Relaxed structures: R-3c Al2O3(0001) on Pnma SrCaGe(001)

2 cells of Al2O3(0001) on 1 of SrCaGe(001), with [1-210] along [010]; the film is strained by +3.7% and −1.7% in the plane and −0.3% along its normal. The learned potential PET-MAD placed the film on the substrate, for up to three pairs of terminations. DFT then relaxed up to 6 Å on each side of the interface, with the rest of the substrate held and the rest of the film rigid, and the same atoms of each slab alone.

The interface (32 Al, 10 Ca, 10 Ge, 48 O and 10 Sr atoms), relaxed in r2SCAN+rVV10:
110
Lattice="4.9227 0 0 0 8.089 0 0 0 51.84" pbc="T T F"
Sr 3.694 3.718 6.647
Ge 1.229 1.967 7.481
Ca 1.225 7.097 7.464
Ca 3.692 1.132 8.948
Ge 3.687 6.144 9.083
Sr 1.23 3.943 9.88
Sr 1.232 7.968 11.152
Ge 3.692 2.159 11.838
Ca 3.692 5.239 12.128
Ca 1.231 2.85 13.482
Ge 1.231 5.931 13.772
Sr 3.692 0.174 14.437
Sr 3.692 4.219 15.731
Ge 1.231 1.886 16.396
Ca 1.231 6.894 16.686
Ca 3.692 1.195 18.039
Ge 3.692 6.203 18.329
Sr 1.231 3.87 18.994
Sr 1.231 7.915 20.289
Ge 3.692 2.159 20.953
Ca 3.692 5.239 21.244
Ca 1.231 2.85 22.597
Ge 1.231 5.931 22.887
Sr 3.692 0.148 23.613
Sr 3.698 4.029 24.754
Ge 1.237 1.939 25.655
Ca 1.233 7.073 25.669
Ge 3.697 6.155 26.881
Ca 3.714 1.002 27.688
Sr 1.247 4.295 27.811
Al 3.619 6.113 29.245
O 0.232 0.626 29.944
O 2.909 2 29.92
O 0.358 3.405 30.011
O 2.687 4.733 29.989
O 0.335 5.967 30.003
O 2.785 7.487 30.028
Al 1.245 1.959 30.454
Al 1.139 7.357 30.745
Al 3.636 3.442 30.766
Al 3.643 0.616 31.076
Al 1.129 4.745 31.109
O 1.814 0.712 31.976
O 1.976 3.296 32.038
O 4.357 2.087 32.102
O 4.284 4.586 32.142
O 1.836 6.176 32.149
O 4.521 7.425 32.144
Al 3.542 6.08 32.932
Al 1.073 2.025 33.066
Al 3.568 3.346 33.419
Al 1.057 7.345 33.431
O 0.333 0.75 34.295
O 2.579 1.995 34.283
O 0.333 3.241 34.273
O 2.795 4.794 34.295
O 0.118 6.04 34.283
O 2.795 7.286 34.273
Al 3.546 0.665 35.114
Al 1.085 4.709 35.114
Al 1.071 1.98 35.606
Al 3.533 6.024 35.606
O 2.039 0.647 36.435
O 4.283 1.894 36.423
O 1.823 3.446 36.448
O 4.5 4.691 36.435
O 1.821 5.938 36.423
O 4.284 7.491 36.448
Al 3.533 3.361 37.266
Al 1.072 7.405 37.266
Al 3.546 0.631 37.758
Al 1.085 4.675 37.758
O 0.333 0.545 38.577
O 2.795 2.098 38.6
O 0.118 3.343 38.587
O 2.795 4.59 38.577
O 0.333 6.143 38.6
O 2.579 7.388 38.587
Al 1.085 2.013 39.418
Al 3.546 6.057 39.418
Al 3.533 3.328 39.91
Al 1.071 7.372 39.91
O 4.5 1.995 40.739
O 1.821 3.242 40.728
O 2.039 6.04 40.739
O 4.283 7.287 40.728
O 1.823 0.75 40.752
O 4.284 4.795 40.752
Al 3.529 0.662 41.576
Al 1.068 4.706 41.576
Al 1.082 1.971 42.039
Al 3.543 6.016 42.039
O 0.148 0.645 42.924
O 2.782 1.904 42.891
O 0.332 3.419 42.916
O 2.609 4.69 42.924
O 0.32 5.949 42.891
O 2.793 7.463 42.916
Al 3.513 3.343 43.912
Al 1.051 7.387 43.912
Al 3.508 0.63 44.178
Al 1.046 4.675 44.178
O 1.893 0.546 45.027
O 4.245 2.029 45.05
O 4.355 4.591 45.027
O 1.784 6.073 45.05
O 1.959 3.385 45.052
O 4.421 7.429 45.052
Al 1.015 1.983 45.211
Al 3.476 6.028 45.211

The strained slab of R-3c Al2O3(0001) alone (32 Al and 48 O atoms), relaxed in r2SCAN+rVV10:
80
Lattice="4.9227 0 0 0 8.089 0 0 0 28.8" pbc="T T F"
Al 1.156 1.994 6.748
Al 3.617 6.038 6.748
O 0.209 0.593 6.855
O 2.85 1.951 6.857
O 0.274 3.432 6.88
O 2.67 4.637 6.855
O 0.389 5.995 6.857
O 2.735 7.476 6.88
Al 3.584 3.348 7.724
Al 1.122 7.393 7.724
Al 3.58 0.636 7.99
Al 1.119 4.681 7.99
O 1.834 0.56 8.993
O 4.309 2.076 9.018
O 2.02 3.332 8.986
O 4.295 4.605 8.993
O 1.847 6.121 9.018
O 4.481 7.376 8.986
Al 1.085 2.007 9.877
Al 3.546 6.051 9.877
Al 3.56 3.314 10.331
Al 1.098 7.359 10.33
O 0.344 0.736 11.185
O 2.59 1.981 11.173
O 0.344 3.227 11.162
O 2.805 4.78 11.185
O 0.128 6.025 11.173
O 2.805 7.272 11.162
Al 3.556 0.65 12.004
Al 1.095 4.695 12.004
Al 1.082 1.965 12.495
Al 3.543 6.01 12.495
O 2.049 0.633 13.324
O 4.293 1.88 13.313
O 1.833 3.432 13.338
O 4.511 4.677 13.324
O 1.832 5.924 13.313
O 4.294 7.477 13.338
Al 3.543 3.346 14.156
Al 1.082 7.391 14.156
Al 3.556 0.616 14.647
Al 1.095 4.661 14.647
O 0.344 0.531 15.467
O 2.805 2.084 15.489
O 0.128 3.329 15.477
O 2.805 4.575 15.467
O 0.344 6.128 15.489
O 2.59 7.373 15.477
Al 1.095 1.999 16.308
Al 3.556 6.043 16.308
Al 3.543 3.313 16.8
Al 1.082 7.358 16.8
O 1.833 0.736 17.642
O 4.511 1.981 17.629
O 1.832 3.228 17.618
O 4.294 4.78 17.642
O 2.049 6.026 17.629
O 4.293 7.272 17.618
Al 3.54 0.647 18.466
Al 1.078 4.692 18.466
Al 1.092 1.957 18.929
Al 3.554 6.001 18.929
O 0.158 0.631 19.814
O 2.792 1.89 19.781
O 0.342 3.404 19.806
O 2.62 4.675 19.814
O 0.331 5.935 19.781
O 2.804 7.449 19.806
Al 3.523 3.328 20.802
Al 1.062 7.373 20.802
Al 3.518 0.616 21.068
Al 1.057 4.66 21.068
O 1.904 0.532 21.917
O 4.256 2.014 21.939
O 1.97 3.37 21.942
O 4.365 4.577 21.917
O 1.794 6.059 21.939
O 4.431 7.415 21.942
Al 1.025 1.969 22.101
Al 3.487 6.014 22.101
